Relaxed point defects in GaTeInSe (P-6m2)

Each is one defect in a periodic cell, named by the atoms that it adds and removes. Nearby atoms may have rearranged, and its site needn't be the most stable one. Unless it was free, the lattice is the bulk crystal's, which may come from another functional.

One interstitial In atom (Ga14In15Se14Te14, charge -2, atomic moments summing to 0.5 μB), relaxed in r2SCAN+rVV10:
57
Lattice="8.089 7.0053 0 -2.0223 10.5079 0 0 0 16.9399" pbc="T T T"
Ga -0.348 2.344 1.058
Ga 2.227 5.611 1.086
Ga 5.994 5.683 1.083
Ga -0.133 9.321 1.135
Ga 3.899 9.625 1.223
Ga 2.138 12.19 1.17
Ga 6.099 12.837 1.153
Te 0.119 4.673 2.315
Te 5.871 7.999 2.298
Te 1.976 8.137 2.297
Te -0.372 11.692 2.264
Te 4.147 4.337 2.36
Te 6.022 15.129 2.409
Te 4.864 11.383 2.956
In 2.059 10.862 3.913
Se 0.168 2.502 5.715
Se 3.945 9.462 5.827
Se 2.082 5.976 5.853
Se 6.095 6.09 5.875
Se -0.023 9.462 5.928
Se 6.126 13.03 5.897
Se 2.091 13.048 5.997
In 0.054 4.775 7.079
In 6.167 8.542 7.116
In 0.004 11.832 7.147
In 4.161 11.776 7.135
In 4.136 4.941 7.187
In 2.01 8.269 7.16
In 6.001 15.376 7.196
In 0.014 4.678 9.866
In 6.205 8.053 9.894
In 2.07 8.202 9.936
In 4.138 11.644 9.896
In -0.015 11.714 9.926
In 4.118 4.728 9.966
In 6.05 15.207 9.972
Se 4.131 9.319 11.134
Se 2.067 12.839 11.102
Se 0.032 2.401 11.209
Se 2.029 5.859 11.158
Se 0.026 9.371 11.17
Se 6.111 12.844 11.175
Se 6.094 5.769 11.359
Te 3.993 4.679 14.227
Te -0.131 11.68 14.343
Te 3.965 11.732 14.338
Te -0.05 4.734 14.392
Te 5.912 8.194 14.407
Te 6.025 15.167 14.389
Te 1.983 8.239 14.461
Ga -0.135 2.369 15.591
Ga 2.057 5.843 15.614
Ga 5.959 5.801 15.601
Ga -0.095 9.388 15.662
Ga 3.962 9.488 15.724
Ga 5.956 12.838 15.66
Ga 1.854 12.926 15.728

One interstitial Ga atom (Ga15In14Se14Te14, charge -1), relaxed in r2SCAN+rVV10:
57
Lattice="8.089 7.0053 0 -2.0223 10.5079 0 0 0 16.9399" pbc="T T T"
Ga 0.168 7.666 0.539
Ga -1.368 10.285 0.463
Ga 6.071 5.869 1.237
Ga 4.037 9.351 1.245
Ga 2.03 12.833 1.262
Ga 6.064 12.836 1.256
Ga 0.06 2.492 1.359
Ga 2.186 5.788 1.386
Te 2.082 8.18 2.527
Te 6.095 8.221 2.511
Te 0.033 11.662 2.495
Te 4.059 11.656 2.549
Te 6.134 15.212 2.455
Te 4.19 4.603 2.639
Te 0.035 4.779 2.641
Se -0.096 2.377 5.836
Se 1.934 5.887 5.848
Se 5.981 5.888 5.849
Se -0.097 9.38 5.845
Se 3.947 9.386 5.833
Se 1.923 12.884 5.841
Se 5.973 12.898 5.843
In -0.089 4.712 7.097
In 3.962 4.713 7.102
In 1.935 8.221 7.107
In 5.973 8.225 7.102
In -0.094 11.716 7.102
In 3.954 11.719 7.096
In 5.98 15.225 7.12
In -0.087 4.715 9.892
In 3.965 4.716 9.898
In 1.938 8.217 9.902
In 5.982 8.222 9.896
In -0.082 11.726 9.899
In 3.965 11.727 9.893
In 5.98 15.224 9.917
Se -0.088 2.384 11.16
Se 1.931 5.877 11.155
Se 5.973 5.893 11.167
Se -0.086 9.392 11.167
Se 3.956 9.395 11.156
Se 1.939 12.891 11.159
Se 5.98 12.884 11.167
Te 2.185 8.132 14.404
Te 0.098 11.775 14.401
Te 6.073 15.166 14.384
Te 0.072 4.669 14.524
Te 4.068 4.712 14.506
Te 6.152 8.226 14.523
Te 4.099 11.707 14.48
Ga 0.12 9.375 15.572
Ga 6.133 5.869 15.744
Ga 4.09 9.386 15.757
Ga 2.091 12.898 15.761
Ga 6.156 12.888 15.759
Ga 0.088 2.296 15.853
Ga 2.002 5.891 15.87

One interstitial Ga atom (Ga15In14Se14Te14, charge -3), relaxed in r2SCAN+rVV10:
57
Lattice="8.089 7.0053 0 -2.0223 10.5079 0 0 0 16.9399" pbc="T T T"
Ga -0.011 2.284 1.15
Ga 6.005 5.734 1.139
Ga 2.055 5.772 1.144
Ga 6.031 12.708 1.065
Ga -0.01 9.252 1.156
Ga 4.014 9.272 1.17
Ga 2.091 12.642 1.163
Te 6.043 15.024 2.347
Te 0.004 4.622 2.379
Te 4.036 4.559 2.441
Te 6.101 8.071 2.436
Te -0.048 11.578 2.438
Te 2.001 8.115 2.45
Te 4.145 11.594 2.515
Ga 6.077 17.323 4.274
Se 0.051 2.121 5.508
Se 1.943 5.815 5.83
Se 6.165 5.777 5.899
Se 0.005 9.292 5.915
Se 4.102 9.283 5.891
Se 6.141 12.741 5.875
Se 2.038 12.829 5.908
In 3.976 4.747 7.126
In 6.204 8.194 7.092
In -0.037 11.723 7.112
In 4.101 11.655 7.11
In 2.075 8.087 7.175
In 6.148 14.995 7.191
In 0.114 4.361 7.309
In 3.913 4.739 9.931
In 6.146 8.369 9.877
In -0.146 11.849 9.886
In 4.023 11.786 9.895
In -0.036 5.383 10
In 2.079 8.165 9.966
In 6.034 15.224 9.953
Se -0.026 2.645 11.118
Se 6.021 5.995 11.066
Se -0.008 9.436 11.095
Se 4.086 9.47 11.145
Se 1.936 12.86 11.14
Se 5.735 13.049 11.413
Se 2.237 6.014 11.497
Te 4.049 4.689 14.3
Te 1.994 8.177 14.347
Te 4.035 11.677 14.251
Te 0.017 4.658 14.399
Te 6.036 8.207 14.401
Te 0.016 11.691 14.424
Te 6.063 15.208 14.419
Ga 2.053 5.845 15.643
Ga 6.006 5.853 15.647
Ga 6.012 12.81 15.583
Ga -0.022 2.32 15.665
Ga 0.014 9.349 15.677
Ga 3.963 9.416 15.665
Ga 2.096 12.887 15.664

One interstitial Te atom (Ga14In14Se14Te15, charge +2), loosely relaxed in r2SCAN+rVV10:
57
Lattice="8.089 7.0053 0 -2.0223 10.5079 0 0 0 16.9399" pbc="T T T"
Ga -0.006 2.452 1.202
Ga 1.999 5.937 1.201
Ga 6.145 5.965 1.199
Ga 0.006 9.393 1.204
Ga 4.084 9.353 1.206
Ga 6.138 12.92 1.207
Ga 2.037 12.953 1.207
Te 4.093 4.812 2.389
Te 0.01 11.747 2.415
Te 4.093 11.724 2.416
Te 0.046 4.745 2.522
Te 2.047 8.253 2.473
Te 6.129 8.26 2.51
Te 6.09 15.236 2.483
Se 1.916 13.182 5.17
Se 3.999 9.063 5.609
Se -0.03 9.13 5.663
Se -0.049 2.277 5.846
Se 1.963 5.761 5.78
Se 6.011 5.812 5.795
Se 6.117 12.863 5.773
In 3.867 11.621 5.876
In 0.194 11.608 6.345
In -0.002 4.617 7.086
In 4 4.599 7.051
In 1.982 8.089 7.069
In 6.01 8.114 7.081
In 5.993 15.184 7.066
Te 2.139 11.428 8.489
In -0.001 4.633 9.848
In 1.982 8.114 9.838
In 5.986 15.196 9.847
In 4 4.62 9.868
In 6.009 8.127 9.851
In 0.179 11.62 10.633
Se -0.064 2.298 11.098
Se 1.97 5.786 11.139
Se 6.012 5.821 11.132
In 3.892 11.635 11.212
Se 6.133 12.892 11.167
Se -0.033 9.134 11.257
Se 3.993 9.063 11.32
Se 1.905 13.215 11.759
Te 0.052 4.744 14.401
Te 2.038 8.249 14.445
Te 6.13 8.257 14.414
Te 6.091 15.249 14.436
Te 4.096 4.819 14.54
Te 0.014 11.744 14.509
Te 4.094 11.717 14.518
Ga -0.006 2.451 15.721
Ga 1.999 5.939 15.729
Ga 6.148 5.967 15.736
Ga 4.078 9.333 15.716
Ga 0.007 9.393 15.727
Ga 6.15 12.933 15.707
Ga 2.033 12.959 15.721

One interstitial Te atom (Ga14In14Se14Te15, charge -2), relaxed in r2SCAN+rVV10:
57
Lattice="8.089 7.0053 0 -2.0223 10.5079 0 0 0 16.9399" pbc="T T T"
Ga 2.114 12.695 1.14
Ga 0.074 2.184 1.179
Ga 2.106 5.71 1.16
Ga 6.096 5.683 1.166
Ga 0.083 9.196 1.174
Ga 4.069 9.22 1.16
Ga 6.11 12.728 1.16
Te 4.103 4.501 2.448
Te 0.074 4.554 2.402
Te 6.103 8.036 2.399
Te 0.118 11.531 2.427
Te 6.136 15.065 2.432
Te 2.099 8.029 2.473
Te 4.127 11.541 2.46
Te -0.067 2.085 5.3
Se 5.61 5.922 5.589
Se 5.937 13.103 5.662
Se 1.856 5.911 5.775
Se -0.008 9.355 5.793
Se 4.089 9.521 5.761
Se 1.969 12.831 5.871
In 5.724 15.495 6.824
In 2.102 8.268 6.946
In 3.794 4.687 7.037
In 6.042 8.183 6.993
In -0.137 11.723 7.028
In 4.144 11.823 7.053
In -0.205 6.109 7.593
Se -0.424 3.639 8.304
In 6.273 14.957 9.559
In 2.018 8.08 9.732
In 4.035 4.573 9.813
In 6.114 7.987 9.799
In -0.089 11.595 9.817
In 4.119 11.608 9.834
In -0.1 4.41 10.685
Se 6.11 5.621 11.016
Se 0.008 9.214 11.028
Se 4.094 9.244 11.04
Se 1.977 12.728 11.046
Se 2.086 5.812 11.18
Se 5.919 12.908 11.31
Se -0.022 1.878 11.465
Te 4.13 4.512 14.356
Te 2.096 8.032 14.375
Te 6.108 8.017 14.436
Te 0.098 11.517 14.413
Te 4.129 11.525 14.365
Te 6.149 15.065 14.403
Te 0.083 4.52 14.461
Ga 0.065 2.15 15.69
Ga 2.135 5.709 15.668
Ga 6.111 5.674 15.681
Ga 0.084 9.19 15.692
Ga 4.074 9.218 15.68
Ga 2.115 12.705 15.66
Ga 6.104 12.728 15.669

One interstitial Te atom (Ga14In14Se14Te15, charge -4), relaxed in r2SCAN+rVV10:
57
Lattice="8.089 7.0053 0 -2.0223 10.5079 0 0 0 16.9399" pbc="T T T"
Ga 2.209 12.865 0.99
Ga 6.158 12.883 0.992
Ga 0.116 2.391 1.149
Ga 4.206 9.347 1.053
Ga 2.15 5.885 1.153
Ga 6.203 5.899 1.19
Ga 0.114 9.373 1.173
Te 4.197 11.7 2.33
Te 0.209 11.778 2.338
Te 0.106 4.73 2.367
Te 4.186 4.68 2.378
Te 2.172 8.23 2.402
Te 6.199 15.123 2.404
Te 6.196 8.245 2.473
Te -1.75 10.541 4.407
Se -0.287 2.831 5.925
Se 0.028 8.298 5.895
Se 3.882 9.253 5.902
Se 2.159 5.615 5.969
Se 1.656 12.501 5.991
Se 5.565 12.864 6.013
Se 5.842 5.718 6.14
In 6.045 8.248 7.049
In -0.671 11.276 7.032
In -0.207 5.104 7.123
In 3.915 4.264 7.296
In 2.115 7.888 7.312
In 3.72 11.514 7.26
In 5.942 15.18 7.29
In 6.085 8.301 9.824
In 0.146 12.075 9.753
In -0.028 4.856 9.889
In 4.041 4.598 10.042
In 2.05 8.221 10.04
In 3.972 11.734 10.042
In 6.103 15.31 10.014
Se -0.079 2.504 11.127
Se 6.049 6.001 11.146
Se 0.043 9.531 11.127
Se 6.037 12.938 11.232
Se 2.021 5.861 11.258
Se 4.071 9.373 11.258
Se 2.227 12.974 11.548
Te 4.173 11.685 14.176
Te 0.193 4.673 14.329
Te 2.089 8.194 14.344
Te 4.196 4.819 14.356
Te 6.2 8.229 14.377
Te 0.136 11.723 14.414
Te 6.179 15.235 14.383
Ga 6.171 12.789 15.524
Ga 2.26 12.942 15.528
Ga 4.094 9.436 15.582
Ga 0.106 2.384 15.67
Ga 2.138 5.891 15.667
Ga 6.196 5.922 15.699
Ga 0.11 9.375 15.682

One interstitial Te atom (Ga14In14Se14Te15, charge +3, atomic moments summing to 0.6 μB), relaxed in r2SCAN+rVV10:
57
Lattice="8.089 7.0053 0 -2.0223 10.5079 0 0 0 16.9399" pbc="T T T"
Ga 6.055 5.891 0.99
Ga 0.277 9.456 1.028
Ga 0.217 2.461 1.064
Ga 2.272 13.029 1.116
Ga 2.161 5.899 1.186
Ga 3.969 9.48 1.19
Ga 6.232 12.665 1.184
Te 6.221 15.293 2.141
Te 6.226 8.243 2.259
Te 0.237 11.774 2.318
Te 0.189 4.688 2.517
Te 4.211 4.775 2.504
Te 2.102 8.215 2.526
Te 4.164 11.758 2.52
Te 6.043 17.399 4.154
Se 1.882 5.746 5.808
Se 3.948 9.274 5.793
Se 1.843 12.742 5.817
Se 5.897 12.824 5.801
Se -0.153 2.22 5.96
Se 5.834 5.737 6.026
Se -0.198 9.278 5.993
In -0.177 4.725 7.107
In 2.022 8.045 7.095
In 3.899 11.61 7.082
In 3.788 4.499 7.187
In 5.855 8.116 7.238
In -0.076 11.654 7.261
In 5.851 15.035 7.263
In -0.129 4.596 9.916
In 1.902 8.135 9.906
In 3.939 11.619 9.881
In 3.931 4.587 9.972
In 5.943 8.122 10.003
In -0.09 11.625 10.032
In 5.948 15.099 10.028
Se 1.884 5.796 11.128
Se -0.114 2.301 11.205
Se 5.934 5.781 11.216
Se -0.097 9.266 11.206
Se 3.897 9.306 11.171
Se 5.948 12.74 11.195
Se 1.957 12.776 11.218
Te 4.114 4.732 14.326
Te 0.146 11.755 14.344
Te 0.125 4.778 14.403
Te 2.197 8.216 14.376
Te 6.191 8.28 14.386
Te 6.203 15.235 14.401
Te 4.184 11.739 14.476
Ga 6.133 5.905 15.525
Ga 0.148 2.425 15.593
Ga 0.169 9.421 15.564
Ga 2.123 12.943 15.623
Ga 2.142 5.911 15.688
Ga 4.168 9.387 15.683
Ga 6.199 12.944 15.681

One interstitial Se atom (Ga14In14Se15Te14, charge +2), relaxed in r2SCAN+rVV10:
57
Lattice="8.089 7.0053 0 -2.0223 10.5079 0 0 0 16.9399" pbc="T T T"
Ga 0.018 2.422 1.211
Ga 2.013 5.907 1.207
Ga 6.161 5.926 1.204
Ga 0.027 9.362 1.209
Ga 4.103 9.363 1.211
Ga 2.065 12.898 1.205
Ga 6.134 12.901 1.211
Te 4.106 4.764 2.385
Te 0.032 11.715 2.435
Te 4.112 11.713 2.441
Te 0.048 4.723 2.521
Te 2.072 8.228 2.472
Te 6.141 8.231 2.504
Te 6.114 15.214 2.498
Se 1.997 13.161 5.243
Se 1.965 5.806 5.745
Se -0.026 9.167 5.676
Se 3.995 9.18 5.675
Se -0.056 2.331 5.817
Se 6 5.858 5.771
Se 6.009 12.851 5.905
In 0.18 11.653 6.293
In 3.773 11.644 6.391
In 3.988 4.656 7.033
In 0.014 4.661 7.071
In 1.992 8.11 7.064
In 6.02 8.148 7.068
In 5.981 15.249 7.064
Se 1.997 11.411 8.492
In 0.02 4.655 9.826
In 1.99 8.111 9.83
In 6.017 8.141 9.839
In 5.973 15.245 9.837
In 3.986 4.654 9.86
In 3.793 11.636 10.627
In 0.15 11.647 10.798
Se 6.031 12.857 11.016
Se -0.092 2.347 11.122
Se 5.997 5.851 11.137
Se 1.967 5.803 11.156
Se -0.028 9.131 11.248
Se 3.987 9.152 11.252
Se 2.008 13.193 11.698
Te 0.051 4.727 14.41
Te 6.134 8.224 14.428
Te 6.109 15.212 14.435
Te 4.102 4.772 14.548
Te 2.077 8.223 14.456
Te 0.032 11.71 14.506
Te 4.114 11.704 14.488
Ga 0.007 2.425 15.72
Ga 2.01 5.909 15.733
Ga 6.16 5.922 15.735
Ga 0.029 9.347 15.724
Ga 4.101 9.355 15.727
Ga 2.073 12.904 15.723
Ga 6.133 12.899 15.722

One interstitial Se atom (Ga14In14Se15Te14, charge +4), relaxed in r2SCAN+rVV10:
57
Lattice="8.089 7.0053 0 -2.0223 10.5079 0 0 0 16.9399" pbc="T T T"
Ga 0.007 2.391 1.091
Ga 6.001 5.834 1.087
Ga 0.077 9.3 1.094
Ga 2.025 5.838 1.235
Ga 3.894 9.382 1.275
Ga 6.119 12.671 1.26
Ga 2.14 12.955 1.256
Te 6.126 8.157 2.394
Te -0.023 11.641 2.366
Te 6.07 15.242 2.359
Te 4.083 4.72 2.545
Te 0.059 4.62 2.551
Te 1.982 8.154 2.57
Te 4.059 11.687 2.572
Se -1.997 10.477 4.146
Se 4.073 9.341 5.746
Se 2.017 5.82 5.77
Se 1.975 12.813 5.765
Se 6.036 12.896 5.757
Se -0.009 2.28 5.852
Se 6.097 5.867 5.876
Se -0.077 9.384 5.864
In -0.046 4.753 7.033
In 2.104 8.152 7.015
In 4.037 11.68 7.034
In 3.989 4.599 7.052
In 6.013 8.21 7.166
In 0.029 11.712 7.187
In 6.051 15.129 7.19
In 1.99 8.216 9.843
In 4.04 11.67 9.833
In -0.035 4.621 9.863
In 4.094 4.663 9.882
In 6.044 8.177 9.945
In 0.004 11.681 9.968
In 6.069 15.162 9.966
Se 2.007 5.844 11.002
Se 3.991 9.354 11.123
Se 6.055 12.798 11.132
Se 2.051 12.855 11.139
Se -0.02 2.345 11.169
Se 6.055 5.838 11.17
Se 0.008 9.331 11.173
Te 4.013 4.639 14.442
Te 0.001 4.721 14.448
Te 2.089 8.164 14.442
Te 6.065 8.189 14.394
Te 0.01 11.674 14.394
Te 6.086 15.178 14.398
Te 4.057 11.68 14.651
Ga -0.006 2.357 15.614
Ga 6.046 5.839 15.605
Ga 0.026 9.335 15.619
Ga 2.022 5.848 15.738
Ga 1.925 12.84 15.728
Ga 6.106 12.938 15.733
Ga 4.092 9.278 15.753

One interstitial Se atom (Ga14In14Se15Te14, charge -2), relaxed in r2SCAN+rVV10:
57
Lattice="8.089 7.0053 0 -2.0223 10.5079 0 0 0 16.9399" pbc="T T T"
Ga 0.002 2.315 1.18
Ga 2.022 5.828 1.184
Ga 6.097 5.833 1.179
Ga 0.009 9.308 1.187
Ga 4.054 9.3 1.183
Ga 2.006 12.843 1.179
Ga 6.107 12.837 1.185
Te 4.076 4.679 2.447
Te 4.066 11.662 2.425
Te 0.031 4.638 2.481
Te 2.04 8.152 2.479
Te 6.093 8.155 2.481
Te 0.007 11.641 2.455
Te 6.088 15.164 2.483
Se 1.562 13.12 5.471
Se 3.907 9.316 5.682
Se 6.072 12.984 5.676
Se -0.203 2.402 5.937
Se 1.8 5.948 5.885
Se 5.889 5.94 5.902
Se -0.127 9.454 5.905
In 3.762 11.881 6.294
In 3.848 4.743 7.122
In 1.914 8.271 7.136
In 5.893 15.24 7.096
In -0.085 11.821 7.152
In -0.233 4.698 7.273
In 5.863 8.378 7.29
Se 3.099 12.291 8.697
In 5.262 11.01 9.304
In 4.002 4.48 9.928
In 2.085 8.338 9.933
In 6.059 15.031 9.877
In 0.01 11.773 9.951
In 0.232 4.779 10.055
In 5.926 7.929 10.059
Se -0.144 2.317 11.101
Se -0.072 9.37 11.083
Se 6.06 5.581 11.228
Se 2.193 6.032 11.243
Se 4.072 9.405 11.244
Se 6.199 12.816 11.227
Se 1.574 13.021 11.552
Te 0.04 4.638 14.408
Te 4.077 4.661 14.446
Te 6.096 8.15 14.414
Te 2.046 8.162 14.414
Te 0.017 11.632 14.421
Te 4.073 11.658 14.416
Te 6.104 15.149 14.419
Ga 0.018 2.309 15.691
Ga 2.032 5.83 15.694
Ga 6.098 5.822 15.699
Ga 0.013 9.316 15.707
Ga 4.058 9.322 15.689
Ga 2.026 12.821 15.687
Ga 6.093 12.814 15.691

One interstitial Se atom (Ga14In14Se15Te14, charge -4), loosely relaxed in r2SCAN+rVV10:
57
Lattice="8.089 7.0053 0 -2.0223 10.5079 0 0 0 16.9399" pbc="T T T"
Ga 6.136 12.922 1.049
Ga 4.2 9.37 1.067
Ga 2.121 12.823 1.067
Ga 0.105 2.375 1.204
Ga 2.145 5.881 1.156
Ga 6.189 5.889 1.232
Ga 0.079 9.376 1.227
Te 0.097 4.746 2.38
Te 4.161 4.669 2.406
Te 2.174 8.225 2.401
Te 4.177 11.705 2.366
Te 6.156 8.241 2.498
Te 0.134 11.729 2.486
Te 6.174 15.15 2.499
Se -1.873 10.567 4.323
Se -0.298 2.795 5.751
Se 0.161 8.662 5.805
Se 3.948 9.249 5.943
Se 1.72 12.568 5.937
Se 2.058 5.644 5.987
Se 5.749 12.859 5.975
Se 5.853 5.703 6.062
In -0.683 11.239 6.836
In 6.146 8.193 7.037
In 6.037 15.215 7.141
In -0.177 4.872 7.22
In 3.797 11.571 7.203
In 3.897 4.319 7.276
In 2.105 7.93 7.294
In 0.112 12.074 9.617
In 6.096 8.292 9.822
In 6.118 15.316 9.9
In 4.027 4.599 10.04
In -0.034 4.784 9.993
In 2.042 8.215 10.034
In 3.978 11.754 10.007
Se 6.071 5.972 11.112
Se 0.026 9.557 11.064
Se -0.056 2.429 11.177
Se 4.075 9.385 11.233
Se 6.029 12.977 11.217
Se 2.02 5.863 11.288
Se 2.198 12.948 11.506
Te 4.175 11.687 14.22
Te 0.171 4.661 14.375
Te 4.199 4.788 14.382
Te 2.084 8.205 14.375
Te 6.196 8.202 14.401
Te 0.125 11.712 14.426
Te 6.182 15.231 14.402
Ga 4.107 9.423 15.596
Ga 6.162 12.805 15.573
Ga 2.23 12.912 15.59
Ga 0.104 2.359 15.712
Ga 2.144 5.883 15.672
Ga 6.197 5.897 15.735
Ga 0.092 9.382 15.725

One interstitial Se atom (Ga14In14Se15Te14, charge -1, atomic moments summing to 0.6 μB), relaxed in r2SCAN+rVV10:
57
Lattice="8.089 7.0053 0 -2.0223 10.5079 0 0 0 16.9399" pbc="T T T"
Ga 0.004 2.317 1.191
Ga 2.022 5.829 1.194
Ga 6.092 5.834 1.191
Ga 0.005 9.322 1.193
Ga 4.055 9.299 1.198
Ga 2.001 12.848 1.185
Ga 6.111 12.842 1.197
Te 4.064 11.667 2.427
Te 0.033 4.639 2.486
Te 4.073 4.68 2.453
Te 2.032 8.156 2.474
Te 6.096 8.155 2.485
Te 0.009 11.648 2.465
Te 6.089 15.169 2.481
Se 1.612 13.083 5.461
Se 3.953 9.25 5.641
Se 6.1 12.968 5.667
Se -0.185 2.412 5.899
Se 1.867 5.939 5.876
Se 5.934 5.87 5.872
Se -0.105 9.453 5.898
In 3.823 11.804 6.204
In 3.889 4.685 7.12
In 1.947 8.288 7.111
In -0.077 11.821 7.136
In 5.952 15.208 7.093
In -0.137 4.735 7.177
In 5.913 8.236 7.153
Se 3.054 12.156 8.586
In 4.986 11.159 9.826
In 3.982 4.525 9.926
In 5.969 8.077 9.946
In 2.029 8.304 9.893
In 0.023 11.812 9.944
In 6.042 15.116 9.874
In 0.069 4.731 9.981
Se -0.133 2.339 11.138
Se 6.034 5.729 11.132
Se 2.057 5.97 11.143
Se -0.067 9.405 11.071
Se 6.207 12.948 11.35
Se 4.014 9.226 11.356
Se 1.673 13.016 11.499
Te 0.04 4.64 14.433
Te 4.078 4.673 14.443
Te 2.041 8.156 14.436
Te 6.101 8.153 14.438
Te 0.019 11.638 14.433
Te 6.1 15.163 14.443
Te 4.076 11.656 14.451
Ga 0.021 2.309 15.707
Ga 2.036 5.826 15.707
Ga 6.089 5.826 15.714
Ga 0.015 9.325 15.716
Ga 4.058 9.316 15.708
Ga 2.023 12.835 15.693
Ga 6.097 12.823 15.706

One interstitial Se atom (Ga14In14Se15Te14, charge -3, atomic moments summing to 0.5 μB), loosely relaxed in r2SCAN+rVV10:
57
Lattice="8.089 7.0053 0 -2.0223 10.5079 0 0 0 16.9399" pbc="T T T"
Ga 4.196 9.359 1.095
Ga 2.125 12.837 1.085
Ga 6.137 12.92 1.089
Ga 0.101 2.362 1.219
Ga 2.134 5.877 1.158
Ga 6.185 5.896 1.238
Ga 0.077 9.38 1.235
Te 0.096 4.733 2.393
Te 4.154 4.677 2.409
Te 2.161 8.218 2.412
Te 4.167 11.703 2.378
Te 6.158 8.24 2.517
Te 0.152 11.74 2.471
Te 6.176 15.159 2.504
Se -1.846 10.576 4.425
Se -0.237 2.807 5.889
Se 2.023 5.716 5.946
Se 3.986 9.268 5.916
Se 1.841 12.656 5.851
Se 5.833 12.902 5.912
Se 5.845 5.727 6.013
Se 0.22 8.821 5.984
In -0.455 11.396 6.701
In 6.141 8.182 7.032
In 3.888 11.6 7.146
In 6.01 15.239 7.116
In 3.892 4.41 7.225
In -0.155 4.952 7.259
In 2.203 7.939 7.344
In 0.018 11.807 9.566
In 6.067 8.24 9.819
In 3.989 11.713 9.948
In 6.054 15.247 9.882
In 3.976 4.601 9.998
In -0.033 4.806 10.016
In 2.085 8.16 10.08
Se 0.01 2.372 11.071
Se 6.022 5.908 11.116
Se -0.01 9.458 11.054
Se 4.099 9.392 11.248
Se 5.982 12.933 11.226
Se 2.02 5.831 11.345
Se 2.012 12.815 11.285
Te 4.152 11.714 14.27
Te 0.129 4.664 14.404
Te 4.181 4.763 14.386
Te 2.072 8.209 14.394
Te 6.181 8.214 14.406
Te 0.098 11.709 14.428
Te 6.166 15.245 14.411
Ga 4.098 9.424 15.618
Ga 6.144 12.847 15.611
Ga 2.178 12.91 15.612
Ga 0.087 2.355 15.729
Ga 2.125 5.876 15.672
Ga 6.17 5.905 15.736
Ga 0.077 9.387 15.736

In in place of one Te atom (Ga14In15Se14Te13, charge +1), relaxed in r2SCAN+rVV10:
56
Lattice="8.089 7.0053 0 -2.0223 10.5079 0 0 0 16.9399" pbc="T T T"
Ga 0.184 9.08 1.087
Ga 2.108 5.753 1.245
Ga 2.274 12.689 1.202
Ga 6.189 12.953 1.25
Ga 6.071 5.824 1.253
Ga 4.068 9.379 1.26
Ga -0.16 2.336 1.435
In -0.026 11.7 2.224
Te 4.071 4.504 2.532
Te 0.047 4.743 2.575
Te 2.084 8.144 2.559
Te 5.931 8.115 2.618
Te 4.234 11.726 2.596
Te 6.182 15.378 2.551
Se -0.036 2.352 5.772
Se 1.971 5.872 5.798
Se 6.007 5.857 5.792
Se -0.045 9.406 5.781
Se 3.994 9.38 5.799
Se 1.936 12.851 5.776
Se 6.015 12.881 5.799
In -0.047 4.691 7.049
In 6.027 8.2 7.043
In 6.026 15.221 7.048
In 3.989 4.684 7.052
In 1.974 8.214 7.054
In -0.057 11.71 7.1
In 3.986 11.717 7.054
In -0.048 4.682 9.843
In 3.996 4.68 9.846
In 1.97 8.201 9.845
In 6.029 8.202 9.835
In 3.991 11.704 9.848
In 6.034 15.206 9.841
In -0.051 11.702 9.889
Se -0.062 2.363 11.13
Se 1.968 5.86 11.097
Se 6.015 5.862 11.087
Se -0.048 9.36 11.13
Se 3.997 9.363 11.095
Se 1.975 12.868 11.133
Se 6.018 12.87 11.097
Te 2.124 8.169 14.442
Te 6.093 15.204 14.44
Te 0.045 4.672 14.54
Te 4.105 4.662 14.485
Te 6.116 8.194 14.517
Te -0.008 11.743 14.538
Te 4.134 11.681 14.455
Ga 0.061 9.353 15.612
Ga 2.095 12.824 15.715
Ga 2.075 5.852 15.755
Ga 6.096 5.855 15.761
Ga 4.087 9.373 15.766
Ga 6.106 12.905 15.755
Ga -0.037 2.372 15.911

In in place of one Te atom (Ga14In15Se14Te13, charge -1), loosely relaxed in r2SCAN+rVV10:
56
Lattice="8.089 7.0053 0 -2.0223 10.5079 0 0 0 16.9399" pbc="T T T"
Ga 0.202 10.027 1.076
Ga 1.884 12.271 1.13
Ga 6.047 5.696 1.237
Ga 2.007 5.804 1.226
Ga 4.109 9.327 1.209
Ga 6.189 12.94 1.18
Ga 0.226 1.904 1.292
Te 3.944 4.329 2.349
Te 0.003 4.539 2.387
Te 1.991 8.262 2.374
Te 4.173 11.721 2.425
Te 6.304 15.411 2.357
Te 6.007 8.045 2.48
In 0.031 11.947 3.381
Se 1.999 5.872 5.804
Se 6.027 5.873 5.804
Se -0.036 9.415 5.824
Se 4.014 9.383 5.807
Se 6.05 12.898 5.794
Se -0.036 2.366 5.877
Se 1.994 12.883 5.882
In -0.025 4.735 7.085
In 4.027 4.735 7.109
In 1.997 8.209 7.063
In 6.008 8.193 7.096
In 4.059 11.709 7.089
In 6.033 15.222 7.073
In -0.022 11.714 7.16
In -0.029 4.718 9.882
In 4.022 4.726 9.903
In 1.99 8.196 9.865
In 6.017 8.189 9.892
In -0.03 11.711 9.943
In 4.034 11.701 9.885
In 6.03 15.217 9.875
Se -0.061 2.382 11.137
Se -0.033 9.356 11.144
Se 3.993 9.368 11.147
Se 2.009 12.886 11.143
Se 6.035 12.888 11.149
Se 1.982 5.876 11.16
Se 6.044 5.87 11.177
Te -0.019 11.733 14.238
Te 6.076 8.137 14.433
Te 2.057 8.179 14.448
Te 4.108 11.675 14.406
Te 6.1 15.213 14.447
Te 0.019 4.646 14.462
Te 4.051 4.64 14.47
Ga 0.028 9.47 15.631
Ga 2.016 5.842 15.732
Ga 6.052 5.817 15.737
Ga 4.086 9.356 15.712
Ga 1.985 12.755 15.652
Ga 6.096 12.881 15.696
Ga 0.002 2.285 15.778
